Relaxed structures from a DFT study of these cases:
- an O vacancy near the interface of amorphous Al2O3 on amorphous InGaZn4O7
- an O vacancy with added 2 H near the interface of amorphous Al2O3 on amorphous InGaZn4O7

They can include metastable forms and reference structures, such as a clean host or a free molecule. Learned potentials proposed many of the starting structures, and made any amorphous part.

A periodic cell (Al52Ga11H2In11O154Zn44, charge +2), relaxed in r2SCAN:
274
Lattice="11 0 0 0 11 0 0 0 25.5228" pbc="T T T"
O 8.655 7.699 0.197
Zn 0.574 1.127 0.257
Al 10.727 4.604 0.422
Zn 5.134 8.617 0.413
Ga 6.7 0.427 0.509
Zn 10.643 7.897 0.529
In 7.656 5.804 0.642
O 7.059 9.659 0.581
O 3.277 8.853 0.759
Zn 2.671 3.583 1.109
O 3.877 1.973 1.37
Zn 8.612 2.306 1.386
O 5.987 7.115 1.397
O 2.886 5.45 1.491
O 10.391 1.529 1.786
O 7.676 3.944 2.007
O 6.831 1.318 2.111
In 7.743 8.394 2.142
O 10.775 4.534 2.205
O 0.757 7.691 2.2
Zn 4.42 6.467 2.363
In 5.734 3.11 2.458
O 8.579 6.519 2.55
Zn 2.356 8.9 2.519
O 1.661 10.761 2.535
Zn 1.267 5.869 2.605
Ga 3.025 0.973 2.792
Zn 10.743 10.865 2.835
O 9.487 9.38 2.97
Zn 0.243 2.775 3.137
O 4.83 4.82 3.305
O 2.209 2.619 3.362
O 3.739 7.871 3.578
O 6.886 9.532 3.639
O 4.315 0.041 3.659
In 8.907 4.796 3.651
Zn 10.457 7.764 3.685
Zn 6.267 0.494 3.823
O 5.415 2.434 4.429
O 1.896 5.493 4.45
Zn 5.234 8.844 4.441
Ga 8.609 10.018 4.594
O 10.178 3.332 4.707
In 3.318 3.862 4.712
O 10.276 0.18 4.779
Zn 5.71 5.714 4.843
O 9.893 6.273 5.034
O 0.874 8.393 4.963
Zn 2.558 7.34 5.083
O 7.635 0.435 5.314
O 7.516 4.96 5.265
Zn 0.848 10.294 5.506
Zn 4.259 0.563 5.573
O 6.334 7.357 5.562
O 8.929 8.62 5.736
In 0.336 4.829 5.755
Zn 9.422 1.59 5.91
Ga 8.112 6.856 5.915
O 2.422 0.27 6.111
O 4.621 4.64 6.088
O 5.01 9.781 6.121
In 6.422 3.205 6.211
O 1.848 3.561 6.581
In 10.686 7.925 6.739
O 3.282 7.744 6.82
Zn 6.59 10.823 6.886
O 5.348 1.443 6.99
Zn 1.554 1.632 7.081
O 8.183 2.433 7.148
Zn 5.382 8.195 7.254
O 0.589 6.134 7.436
Zn 2.9 9.628 7.356
O 0.758 9.544 7.454
O 10.715 1.487 7.566
O 8.784 6.947 7.721
Zn 4.69 5.133 7.973
O 6.239 4.029 8.213
Zn 2.375 6.806 8.21
O 6.715 9.582 8.364
Zn 9.725 2.862 8.542
Ga 1.989 3.85 8.48
O 5.615 6.761 8.522
Zn 4.259 1.201 8.567
Zn 0.051 10.876 8.668
O 2.573 2.13 8.85
Zn 7.029 2.367 8.819
Zn 7.289 5.613 8.89
O 3.856 10.317 8.903
Zn 10.251 5.707 8.975
O 3.117 5.135 9.099
In 8.307 8.538 9.21
O 8.791 4.464 9.32
O 0.408 3.99 9.378
O 9.524 10.153 9.673
O 2.35 7.751 9.823
O 5.716 1.387 9.92
O 8.592 2.044 10.076
Zn 5.683 10.234 10.061
O 10.433 7.162 10.226
O 1.171 10.989 10.261
O 7.525 7.052 10.423
Zn 5.509 7.271 10.387
In 2.847 9.616 10.678
Ga 8.572 0.373 10.82
In 2.166 1.71 10.967
Ga 1.079 7.273 11.032
Ga 8.443 3.68 11.113
Zn 3.472 5.112 11.219
O 4.765 8.841 11.228
O 6.617 3.912 11.32
O 7.224 10.267 11.268
Ga 5.423 2.481 11.37
Zn 0.433 4.398 11.357
Zn 10.794 9.997 11.426
O 3.718 3.191 11.462
Zn 8.991 6.942 11.732
O 3.514 0.323 11.784
O 9.631 4.946 11.813
O 4.945 6.137 11.934
O 1.71 5.78 12.019
O 1.203 8.815 12.025
O 0.733 2.665 12.137
O 9.764 0.42 12.203
O 9.412 8.643 12.628
Zn 6.481 5.309 12.757
O 8.468 2.657 12.872
Zn 4.747 7.845 12.971
Zn 7.746 9.565 13.004
O 5.663 1.619 13.095
Ga 10.198 1.993 13.126
Al 4.143 0.536 13.391
O 8.022 6.227 13.595
Zn 0.021 8.572 13.677
Zn 9.693 5.284 13.776
O 3.024 7.539 13.862
Al 2.018 6.083 14.002
Ga 7.123 2.423 14.098
Zn 1.592 2.698 14.123
Zn 4.331 3.268 14.052
O 6.352 8.303 14.097
O 2.745 4.442 14.206
O 0.234 6.665 14.219
O 3.217 1.676 14.259
O 6.194 4.073 14.316
O 4.242 9.988 14.309
O 0.231 1.253 14.401
O 10.547 3.725 14.367
O 7.221 10.616 14.586
O 1.243 9.614 14.805
Al 2.869 8.93 14.922
Al 7.599 7.308 14.957
Al 5.791 9.749 15.238
Al 0.388 10.992 15.526
O 7.789 1.877 15.752
O 9.065 7.838 15.835
Al 8.138 0.172 15.954
Al 5.91 4.766 16.044
O 4.384 5.716 15.99
O 1.853 6.032 15.974
O 9.734 10.436 15.952
Al 10.767 3.764 16.089
Al 2.982 4.454 16.114
Al 0.206 6.716 16.052
O 1.512 3.256 16.241
O 4.602 3.251 16.152
O 6.906 6.344 16.247
O 5.338 0.157 16.542
O 10.11 5.413 16.563
O 3.2 8.458 16.584
O 6.337 8.874 16.691
O 0.976 0.482 17.033
O 7.386 4.122 16.977
Al 9.759 8.977 16.959
Al 4.849 1.779 17.097
O 0.357 8.204 17.072
O 9.867 2.825 17.209
Al 3.517 6.528 17.371
Al 1.64 1.973 17.491
Al 7.959 2.513 17.515
Al 8.516 5.383 17.48
O 7.742 10.988 17.707
Al 6.444 7.45 17.799
Al 1.946 8.715 17.831
O 3.081 4.76 17.892
O 3.303 1.533 17.951
Al 6.078 10.226 17.957
O 6.166 2.305 18.234
O 5.033 6.566 18.433
O 7.776 6.568 18.593
O 2.428 7.231 18.607
O 9.508 9.428 18.67
O 1.107 2.924 18.895
O 2.235 10.069 18.917
O 9.189 4.553 19.039
O 8.8 1.876 19.08
Al 10.203 3.051 19.05
O 6.053 8.811 19.091
Al 8.932 0.117 19.21
O 5.092 0.092 19.326
Al 3.343 0.382 19.305
Al 2.505 4.171 19.398
Al 5.715 3.058 19.749
O 3.901 3.098 20.058
O 6.468 4.639 20.1
O 1.175 5.272 20.066
Al 8.24 5.582 20.125
Al 5.233 5.911 20.06
Al 10.041 8.491 20.055
O 0.765 8.423 20.204
O 10.725 0.238 20.296
Al 2.053 6.974 20.308
O 9.381 6.966 20.446
Al 1.23 10.159 20.488
O 3.61 5.58 20.63
Al 5.091 8.61 20.558
O 7.772 10.808 20.558
Al 6.107 0.312 20.835
O 2.531 0.46 20.927
O 10.525 3.012 20.904
O 3.365 8.314 20.959
O 5.752 1.997 21.193
O 5.897 7.119 21.213
Al 0.627 4.279 21.37
O 9.526 9.139 21.649
Al 10.738 1.429 21.663
O 5.333 9.955 21.666
Al 4.058 2.614 21.811
O 2.263 3.699 22.038
O 8.528 5.468 22.025
O 1.851 6.656 22.109
Al 9.082 7.25 22.172
Al 8.438 10.446 22.212
O 0.967 10.089 22.44
O 9.263 1.067 22.533
Al 3.3 5.355 22.454
Al 3.022 8.062 22.716
Al 2.293 0.343 22.761
O 4.681 4.036 22.811
O 6.878 0.241 23.018
O 0.982 1.713 23.002
O 10.934 4.561 23.04
O 3.846 1.285 23.064
Al 6.015 7.129 23.104
O 7.698 7.777 23.074
O 4.235 6.795 23.186
O 7.666 3.29 23.273
Al 9.072 4.454 23.315
O 10.481 7.457 23.265
Al 10.641 9.284 23.412
Al 5.199 10.358 23.415
O 3.36 9.772 23.457
Al 7.935 1.575 23.555
Al 0.856 6.388 23.654
Al 1.508 3.411 23.761
Al 6.148 4.092 23.806
O 8.991 9.89 23.901
O 2.253 5.154 24.01
O 5.836 8.752 24.111
H 3.796 3.531 24.215
O 2.002 7.829 24.232
O 6.515 5.729 24.261
Al 7.779 8.795 24.575
O 3.132 3.005 24.714
Al 2.2 9.504 24.994
O 5.134 0.27 25.063
O 2.229 0.39 25.082
Al 3.748 1.347 25.061
O 9.155 4.586 25.114
O 0.366 9.543 25.116
H 5.761 3.314 25.235
O 8.05 1.428 25.279
O 0.387 6.136 25.435
O 0.76 3.216 25.457
Zn 2.653 6.498 25.469

A periodic cell (Al52Ga11H2In11O154Zn44, charge +4), relaxed in r2SCAN:
274
Lattice="11 0 0 0 11 0 0 0 25.5228" pbc="T T T"
Zn 3.005 4.393 0.163
O 8.661 7.69 0.231
Zn 0.685 1.31 0.398
Al 10.791 4.593 0.395
Ga 6.655 0.442 0.533
Zn 5.134 8.588 0.452
Zn 2.213 7.207 0.591
O 7.029 9.66 0.581
Zn 10.575 7.98 0.676
In 7.789 5.745 0.793
O 3.288 8.972 0.818
O 6.042 7.022 1.294
Zn 8.585 2.271 1.449
O 3.901 1.94 1.47
O 2.901 5.679 1.495
O 10.402 1.593 1.812
O 7.633 3.939 2.014
O 6.83 1.31 2.139
O 10.815 4.5 2.169
O 0.892 7.661 2.173
In 7.755 8.391 2.162
Zn 4.492 6.461 2.408
In 5.62 3.066 2.465
O 1.67 10.803 2.519
O 8.649 6.523 2.605
Zn 1.291 5.749 2.717
Zn 2.455 9.045 2.749
Zn 10.76 10.882 2.82
Ga 3.039 1.016 2.861
O 9.546 9.353 2.878
Zn 0.322 2.77 3.202
O 4.833 4.816 3.337
O 3.804 7.879 3.601
O 6.918 9.544 3.62
O 2.181 2.47 3.69
In 8.927 4.763 3.716
Zn 10.489 7.767 3.724
O 4.295 10.995 3.711
Zn 6.243 0.511 3.883
O 5.433 2.421 4.454
O 1.939 5.471 4.516
Zn 5.302 8.831 4.499
Ga 8.633 10.022 4.564
O 10.186 3.312 4.723
O 10.274 0.157 4.754
In 3.34 3.81 4.791
Zn 5.716 5.697 4.884
O 0.943 8.406 4.925
O 9.973 6.216 5.033
Zn 2.606 7.313 5.124
O 7.657 0.412 5.326
O 7.54 4.974 5.299
Zn 0.838 10.301 5.537
Zn 4.24 0.495 5.635
O 6.346 7.353 5.569
O 9.009 8.539 5.567
In 0.363 4.788 5.814
Zn 9.425 1.571 5.925
Ga 8.121 6.847 5.918
O 4.644 4.629 6.128
O 2.417 0.22 6.195
In 6.422 3.188 6.248
O 5.084 9.772 6.153
O 1.873 3.556 6.647
In 10.706 7.888 6.729
O 3.29 7.757 6.854
Zn 6.625 10.836 6.929
O 5.347 1.429 7.007
Zn 1.579 1.632 7.121
O 8.18 2.407 7.166
Zn 5.391 8.214 7.308
Zn 2.833 9.603 7.448
O 0.613 6.123 7.467
O 0.706 9.531 7.457
O 10.722 1.49 7.562
O 8.825 7.001 7.694
Zn 4.697 5.119 8.016
O 6.244 4.016 8.244
Zn 2.394 6.796 8.24
O 6.755 9.584 8.399
Ga 1.996 3.854 8.534
O 5.618 6.757 8.539
Zn 4.263 1.19 8.589
Zn 9.73 2.861 8.555
Zn 0.035 10.884 8.682
Zn 7.037 2.356 8.847
O 2.595 2.14 8.899
Zn 7.276 5.605 8.932
O 3.869 10.306 8.928
Zn 10.26 5.712 8.995
O 3.128 5.141 9.147
In 8.354 8.537 9.24
O 8.798 4.476 9.313
O 0.407 3.989 9.413
O 9.527 10.179 9.716
O 2.325 7.791 9.822
O 5.713 1.395 9.941
O 8.605 2.06 10.099
Zn 5.698 10.232 10.079
O 10.405 7.197 10.218
O 1.18 0.006 10.259
O 7.523 7.055 10.431
Zn 5.512 7.288 10.403
In 2.854 9.633 10.712
Ga 8.569 0.393 10.859
In 2.16 1.726 10.994
Ga 1.053 7.308 11.026
Ga 8.443 3.699 11.119
Zn 3.461 5.136 11.24
O 6.618 3.934 11.323
O 4.767 8.851 11.25
O 7.211 10.305 11.308
Ga 5.426 2.5 11.378
Zn 0.431 4.414 11.384
Zn 10.812 10.049 11.438
O 3.726 3.218 11.559
Zn 8.978 6.957 11.745
O 3.496 0.345 11.816
O 9.624 4.973 11.814
O 4.938 6.153 11.948
O 1.69 5.818 12.025
O 1.185 8.837 12.04
O 9.764 0.437 12.243
O 0.735 2.683 12.168
O 9.38 8.641 12.658
Zn 6.477 5.329 12.76
O 8.454 2.679 12.885
Zn 4.731 7.851 12.984
Zn 7.729 9.578 13.02
O 5.655 1.643 13.107
Ga 10.186 2.023 13.148
Al 4.138 0.569 13.415
O 8.005 6.231 13.624
Zn 10.995 8.592 13.678
Zn 9.687 5.316 13.773
O 3.002 7.573 13.866
Zn 4.292 3.326 13.971
Al 1.992 6.125 13.987
Ga 7.097 2.456 14.094
Zn 1.589 2.712 14.135
O 6.324 8.289 14.134
O 2.709 4.486 14.22
O 0.22 6.686 14.242
O 3.226 1.708 14.309
O 6.168 4.101 14.328
O 4.222 10.008 14.308
O 0.212 1.298 14.441
O 10.525 3.754 14.362
O 7.188 10.609 14.603
O 1.205 9.636 14.82
Al 2.84 8.971 14.91
Al 7.601 7.325 14.968
Al 5.759 9.737 15.237
Al 0.358 0.018 15.538
O 7.718 1.89 15.764
O 9.061 7.861 15.853
Al 8.096 0.188 15.955
Al 5.866 4.776 16.048
O 4.385 5.776 15.978
O 1.857 6.102 16.009
O 9.702 10.477 15.981
Al 10.73 3.792 16.078
Al 2.969 4.493 16.101
Al 0.19 6.749 16.071
O 1.479 3.298 16.25
O 4.558 3.301 16.155
O 6.978 6.351 16.318
O 5.281 0.164 16.546
O 10.075 5.442 16.571
O 3.184 8.526 16.582
O 6.294 8.88 16.709
Al 4.779 1.794 17.038
O 7.305 4.135 17.036
Al 9.749 9.008 16.959
O 0.952 0.485 17.056
O 0.342 8.237 17.113
O 9.812 2.839 17.177
Al 3.462 6.592 17.327
Al 8.431 5.443 17.422
Al 1.599 1.997 17.476
Al 7.899 2.522 17.504
O 7.682 10.988 17.71
Al 6.428 7.484 17.824
Al 1.937 8.803 17.828
O 3.259 1.558 17.947
O 3.054 4.823 17.877
Al 6.011 10.246 17.951
O 6.084 2.301 18.231
O 5.042 6.537 18.405
O 2.463 7.34 18.629
O 7.771 6.614 18.688
O 9.447 9.404 18.681
O 1.04 2.97 18.876
Al 10.141 3.057 18.986
O 9.145 4.57 18.997
O 2.185 10.127 18.979
O 8.756 1.877 19.055
O 5.991 8.831 19.096
Al 8.848 0.11 19.185
Al 3.286 0.446 19.335
Al 2.402 4.232 19.338
O 5.023 0.092 19.364
Al 5.522 2.987 19.714
O 3.759 3.126 20.003
O 1.106 5.398 19.979
Al 5.145 5.95 20.032
Al 10.032 8.458 20.034
Al 8.383 5.668 20.097
O 10.683 0.252 20.323
Al 2.036 7.045 20.316
O 0.74 8.471 20.28
O 6.274 4.547 20.376
Al 5.006 8.672 20.54
O 3.523 5.678 20.597
O 9.578 6.856 20.614
Al 1.2 10.206 20.551
O 7.706 10.883 20.556
Al 6.039 0.328 20.859
O 10.415 3.091 20.852
O 2.525 0.534 21.003
O 3.303 8.388 21.009
O 5.584 1.999 21.22
Al 0.503 4.404 21.237
O 5.848 7.155 21.179
O 9.329 9.112 21.536
Al 10.614 1.499 21.602
O 5.308 9.953 21.709
Al 3.84 2.716 21.773
O 2.125 3.775 21.895
O 8.204 5.349 21.954
O 1.832 6.679 22.168
Al 9.121 7.439 22.231
Al 8.414 10.486 22.188
Al 6.513 4.396 22.273
Al 3.274 5.417 22.416
O 9.205 1.081 22.542
O 4.698 4.149 22.54
O 0.933 10.143 22.534
Al 2.198 0.489 22.841
Al 2.993 8.147 22.769
O 0.825 1.782 22.924
O 10.835 4.626 22.94
O 6.854 0.231 23.024
Al 5.947 7.245 23.02
O 7.659 3.269 23.096
O 3.501 1.714 23.238
O 4.2 6.863 23.172
O 7.693 7.671 23.167
Al 9.034 4.446 23.288
O 10.51 7.562 23.324
Al 1.281 3.447 23.527
O 3.363 9.902 23.493
Al 5.226 10.334 23.468
Al 7.865 1.597 23.559
Al 10.705 9.365 23.61
Al 0.928 6.5 23.738
O 6.391 5.585 23.831
O 8.988 9.861 23.88
O 2.28 5 23.978
H 4.613 3.573 24.12
O 5.832 8.749 24.125
H 5.586 5.282 24.27
O 2.007 7.935 24.292
Al 7.776 8.784 24.611
O 5.121 0.352 25.008
Al 2.239 9.696 25.047
O 2.247 0.559 25.105
O 4.485 3.314 25.067
O 9.174 4.606 25.077
Al 3.834 1.566 25.164
O 7.952 1.513 25.282
O 0.858 3.27 25.292
O 0.4 9.613 25.262
O 0.397 6.171 25.442

A periodic cell (Al52Ga11H2In11O154Zn44, charge +4), relaxed in r2SCAN:
274
Lattice="11 0 0 0 11 0 0 0 25.5228" pbc="T T T"
Zn 3.159 4.521 0.061
O 8.511 7.61 0.22
Al 10.762 4.59 0.335
In 7.471 5.698 0.27
Zn 0.863 1.445 0.44
Ga 6.575 0.528 0.548
Zn 2.148 7.18 0.533
Zn 10.481 7.869 0.548
Zn 5.051 8.663 0.52
O 6.998 9.741 0.648
O 3.163 8.995 0.781
O 2.881 1.687 1.217
Zn 8.625 2.483 1.219
O 5.995 7.057 1.333
O 2.887 5.689 1.475
O 10.397 1.708 1.734
H 2.951 2.495 1.747
O 7.713 4.168 1.797
O 10.775 4.554 2.116
O 0.82 7.665 2.112
O 6.73 1.471 2.151
In 7.683 8.321 2.18
Zn 4.451 6.486 2.41
Zn 2.312 8.993 2.632
Zn 10.527 0.05 2.745
Zn 1.248 5.789 2.681
O 8.95 6.815 2.893
O 9.361 9.543 2.886
In 6.1 3.339 2.993
O 1.428 10.659 3.028
Zn 0.297 2.878 3.147
O 4.786 4.909 3.428
Ga 2.729 0.875 3.512
O 2.196 2.658 3.503
O 3.661 7.87 3.579
Zn 10.412 7.93 3.636
O 4.276 10.888 3.568
Zn 6.186 0.371 3.681
In 8.982 4.896 3.662
O 6.777 9.397 3.692
Zn 4.981 9.033 4.388
O 1.819 5.497 4.509
O 5.018 2.351 4.568
O 7.223 4.195 4.603
Ga 8.572 10.119 4.572
O 10.246 3.398 4.701
O 10.178 0.285 4.764
In 3.314 3.9 4.804
O 0.822 8.337 4.946
Zn 5.832 5.677 4.973
Zn 2.527 7.284 5.123
O 7.434 0.425 5.248
Zn 0.871 10.351 5.258
O 2.403 0.667 5.507
O 9.563 5.986 5.454
Zn 4.372 0.648 5.647
O 9.141 8.766 5.673
O 6.554 7.178 5.813
Zn 9.507 1.722 5.896
In 0.293 4.878 5.9
O 4.683 4.636 6.172
Ga 8.319 7.176 6.171
O 4.86 9.75 6.185
In 6.383 3.088 6.274
O 1.878 3.665 6.644
O 3.351 7.619 6.828
Zn 1.592 1.703 6.887
In 10.877 8.144 6.895
Zn 6.601 10.737 6.899
O 5.435 1.367 7.136
O 8.228 2.419 7.149
Zn 5.467 8.098 7.287
O 1.063 9.814 7.289
Zn 3.087 9.502 7.405
O 10.809 1.592 7.54
O 0.657 6.263 7.497
O 9.08 7.345 7.892
Zn 4.707 5.069 8.047
O 6.255 3.951 8.27
Zn 2.46 6.745 8.281
O 6.718 9.493 8.341
Zn 9.769 2.943 8.535
Ga 1.999 3.827 8.538
Zn 0.21 0.006 8.645
O 5.613 6.698 8.629
Zn 4.276 1.216 8.674
O 2.573 2.094 8.829
Zn 7.084 2.298 8.833
O 3.903 10.319 8.945
Zn 10.25 5.842 8.999
Zn 7.195 5.534 9.113
O 3.143 5.092 9.189
O 8.823 4.548 9.307
O 0.408 4.043 9.39
In 8.322 8.657 9.435
O 9.661 10.245 9.61
O 2.362 7.806 9.825
O 5.781 1.355 9.986
O 8.659 2.094 10.076
Zn 5.713 10.233 10.069
O 1.229 0.014 10.29
O 10.48 7.195 10.352
O 7.537 7.049 10.507
Zn 5.522 7.298 10.459
In 2.892 9.641 10.73
Ga 8.684 0.409 10.781
In 2.198 1.736 11.003
Ga 8.484 3.703 11.129
Ga 1.14 7.306 11.086
O 7.399 10.149 11.121
O 6.653 3.959 11.3
Zn 3.499 5.117 11.269
O 4.816 8.882 11.285
Ga 5.476 2.504 11.392
Zn 0.461 4.435 11.363
Zn 10.864 10.039 11.444
O 3.766 3.198 11.502
O 3.556 0.356 11.8
O 9.658 4.949 11.84
Zn 9.029 6.948 11.794
O 4.959 6.148 11.991
O 1.748 5.802 12.056
O 1.261 8.857 12.071
O 9.789 0.438 12.224
O 0.757 2.695 12.152
O 9.44 8.672 12.66
Zn 6.519 5.335 12.777
O 8.471 2.66 12.876
Zn 4.761 7.849 13.023
Zn 7.789 9.607 12.998
O 5.704 1.624 13.102
Ga 10.214 2.026 13.144
Al 4.175 0.564 13.409
O 8.053 6.236 13.629
Zn 0.043 8.6 13.7
Zn 9.729 5.303 13.799
O 3.03 7.568 13.886
Zn 4.331 3.311 14.03
Al 2.029 6.111 14.021
Ga 7.134 2.441 14.11
Zn 1.607 2.701 14.148
O 6.374 8.304 14.118
O 2.734 4.461 14.232
O 0.247 6.684 14.245
O 3.251 1.705 14.279
O 6.198 4.087 14.325
O 4.256 10.006 14.306
O 0.248 1.264 14.41
O 10.54 3.72 14.376
O 7.224 10.62 14.582
O 1.241 9.641 14.842
Al 2.872 8.972 14.926
Al 7.63 7.328 14.974
Al 5.795 9.745 15.235
Al 0.379 0.018 15.553
O 7.75 1.876 15.775
O 9.083 7.851 15.872
Al 8.12 0.173 15.967
O 4.397 5.751 15.975
O 1.873 6.082 16.007
O 9.724 10.461 15.984
Al 10.751 3.774 16.095
Al 2.983 4.468 16.118
Al 5.89 4.768 16.051
Al 0.208 6.742 16.08
O 4.59 3.276 16.164
O 1.496 3.28 16.266
O 6.979 6.338 16.29
O 5.32 0.162 16.55
O 10.092 5.427 16.558
O 3.219 8.52 16.589
O 6.321 8.871 16.698
O 7.328 4.12 17.021
Al 9.77 9 16.985
O 0.949 0.509 17.068
Al 4.812 1.785 17.082
O 0.366 8.233 17.109
O 9.828 2.826 17.193
Al 3.488 6.563 17.337
Al 8.451 5.426 17.418
Al 1.619 2 17.521
Al 7.915 2.511 17.52
O 7.705 10.971 17.719
Al 6.433 7.463 17.811
Al 1.963 8.787 17.831
O 3.075 4.795 17.88
O 3.282 1.54 17.963
Al 6.034 10.224 17.96
O 6.124 2.297 18.261
O 5.06 6.502 18.404
O 2.474 7.313 18.608
O 7.753 6.578 18.653
O 9.465 9.403 18.702
O 1.059 2.965 18.923
Al 10.147 3.054 18.997
O 9.154 4.567 18.993
O 2.2 10.121 18.968
O 8.759 1.867 19.074
O 6.01 8.796 19.09
Al 8.866 0.099 19.212
O 5.048 0.063 19.365
Al 3.311 0.425 19.352
Al 2.486 4.245 19.389
Al 5.613 2.958 19.78
O 1.119 5.395 19.945
O 3.84 3.1 20.003
Al 5.189 5.897 20.032
Al 8.352 5.66 20.081
Al 10.056 8.501 20.081
O 10.677 0.244 20.299
Al 2.039 7.028 20.29
O 0.767 8.463 20.261
O 6.364 4.537 20.425
O 9.498 6.925 20.537
Al 5.052 8.595 20.55
Al 1.216 10.203 20.545
O 3.551 5.612 20.557
O 7.715 10.809 20.581
Al 6.041 0.26 20.877
O 10.368 3.103 20.862
O 2.534 0.506 21.008
O 3.337 8.33 20.959
Al 0.541 4.366 21.181
O 5.879 7.082 21.192
O 5.597 1.927 21.254
Al 10.559 1.488 21.577
O 9.458 9.129 21.655
O 5.343 9.871 21.723
Al 3.881 2.704 21.78
O 2.158 3.751 21.834
O 8.306 5.455 21.987
O 1.854 6.638 22.115
Al 9.045 7.337 22.209
Al 8.377 10.427 22.244
Al 6.503 4.492 22.428
Al 3.319 5.385 22.399
O 9.159 1.05 22.525
O 0.924 10.103 22.502
O 4.722 4.127 22.557
Al 3.015 8.097 22.717
Al 2.111 0.485 22.847
O 0.784 1.8 22.843
O 10.911 4.651 22.883
O 7.702 3.28 23.002
O 6.806 0.202 23.064
O 4.209 6.832 23.136
Al 5.952 7.188 23.098
O 7.638 7.836 23.091
O 3.429 1.74 23.237
Al 9.117 4.406 23.194
O 10.45 7.458 23.288
O 3.385 9.805 23.448
Al 7.815 1.607 23.507
Al 1.306 3.428 23.477
Al 10.61 9.295 23.483
Al 5.192 10.264 23.49
Al 0.903 6.439 23.652
O 2.318 4.958 23.934
O 6.473 5.609 23.902
O 8.95 9.883 23.946
O 2.008 7.849 24.218
O 5.799 8.711 24.226
H 4.815 3.44 24.419
Al 7.707 8.834 24.64
O 2.073 0.409 24.818
Al 2.13 9.585 24.904
O 9.189 4.548 24.975
O 5.011 0.319 25.057
Al 3.644 1.46 25.065
O 7.83 1.593 25.241
O 0.802 3.283 25.208
O 0.318 9.433 25.168
O 4.459 3.137 25.279
O 0.396 6.146 25.382
